Relaxed surfaces of NaSnFeO4 (Pnma)

Miller indices refer to the conventional cell with roughly a = 9.3 Å, b = 3.1 Å, c = 11.0 Å. A slab's termination, or an adsorbate's site, needn't be the most stable one. Unless it was free, the lattice is the bulk crystal's, which may come from another functional.

A (001) slab (4 Fe, 4 Na, 16 O and 4 Sn atoms), relaxed in r2SCAN+U:
28
Lattice="3.0873 0 0 0 9.3452 0 0 0 25.0662" pbc="T T F"
O 0.772 4.782 7.447
Na 0.772 2.413 8.215
O 2.315 7.486 8.234
Sn 2.315 5.473 8.507
Fe 0.772 8.642 8.76
O 2.315 0.67 8.851
O 2.315 3.564 9.608
O 0.772 5.77 10.016
O 0.772 8.681 10.663
Fe 2.315 0.645 10.947
Sn 0.772 3.913 10.982
O 0.772 1.919 11.467
Na 2.315 6.985 11.453
O 2.315 4.478 12.2
O 2.315 9.15 12.866
Na 2.315 2.311 13.613
O 0.772 6.591 13.6
Fe 2.315 5.317 14.118
Sn 0.772 8.585 14.084
O 0.772 4.008 14.403
O 0.772 1.097 15.051
O 2.315 8.237 15.459
O 2.315 5.341 16.215
Fe 0.772 3.968 16.306
Sn 2.315 0.8 16.559
O 2.315 2.813 16.833
Na 0.772 7.085 16.85
O 0.772 0.109 17.62
